Relaxed structures from a DFT study of the recoil ejection of Cl from the surface of Si(100)-(2×1), with one H on each dimer atom, then modified (added HCl: 1.7 per nm²)

They can include metastable forms, forms that only their symmetry keeps from distorting, and reference structures, such as a clean host or a free molecule. Many lattices were held, and may come from another functional. Learned potentials proposed many of the starting structures, and made any amorphous part.

A slab (2 Cl, 26 H and 56 Si atoms), relaxed in r2SCAN with the first 32 atoms held:
84
Lattice="10.8715 0 0 0 10.8715 0 0 0 24.9" pbc="T T F"
H 0.806 0.806 2.005
H 6.239 0.804 2
H 1.912 1.912 2.005
H 7.35 1.914 2
H 3.524 3.524 2.005
H 8.957 3.522 2
H 4.63 4.63 2.005
H 10.068 4.632 2
H 0.804 6.239 2
H 6.242 6.242 2.005
H 7.348 7.348 2.005
H 1.914 7.35 2
H 3.522 8.957 2
H 8.959 8.959 2.005
H 4.632 10.068 2
H 10.066 10.066 2.005
Si 0 0 2.928
Si 5.436 0 2.928
Si 2.718 2.718 2.928
Si 8.154 2.718 2.928
Si 0 5.436 2.928
Si 5.436 5.436 2.928
Si 2.718 8.154 2.928
Si 8.154 8.154 2.928
Si 4.077 1.359 4.287
Si 9.513 1.359 4.287
Si 1.359 4.077 4.287
Si 6.795 4.077 4.287
Si 4.077 6.795 4.287
Si 9.513 6.795 4.287
Si 1.359 9.513 4.287
Si 6.795 9.513 4.287
Si 8.15 0.017 5.648
Si 5.44 2.701 5.643
Si 10.856 2.723 5.647
Si 2.701 5.44 5.643
Si 8.167 5.431 5.641
Si 0.017 8.15 5.648
Si 5.431 8.167 5.641
Si 2.723 10.856 5.647
Si 1.333 1.333 6.973
Si 6.793 1.361 7.041
Si 4.05 4.05 6.962
Si 9.51 4.08 7.036
Si 1.361 6.793 7.041
Si 6.817 6.817 6.963
Si 4.08 9.51 7.036
Si 9.544 9.544 6.973
Si 5.43 5.43 8.243
Si 2.677 2.677 8.313
Si 8.196 8.195 8.299
Si 0.005 0.004 8.387
Si 8.136 2.74 8.415
Si 10.863 5.44 8.417
Si 2.74 8.136 8.415
Si 5.44 10.863 8.417
Si 4.045 1.385 9.729
Si 9.511 1.368 9.748
Si 1.385 4.045 9.729
Si 6.735 4.153 9.718
Si 4.153 6.735 9.717
Si 9.462 6.832 9.726
Si 1.368 9.511 9.747
Si 6.833 9.462 9.727
Si 4.934 3.223 10.915
Si 3.222 4.934 10.914
Si 7.647 5.942 10.948
Si 5.942 7.646 10.948
Si 8.038 0.096 11.06
Si 10.765 2.841 11.084
Si 0.091 8.044 11.061
Si 2.841 10.764 11.083
H 7.044 1.042 11.632
H 1.032 7.054 11.648
H 9.815 3.831 11.666
H 3.832 9.814 11.663
H 2.146 0.563 12.21
H 0.566 2.145 12.209
H 10.294 8.745 12.186
H 8.73 10.308 12.197
H 8.001 5.569 12.346
H 5.569 8 12.346
Cl 5.354 2.818 12.906
Cl 2.815 5.357 12.905
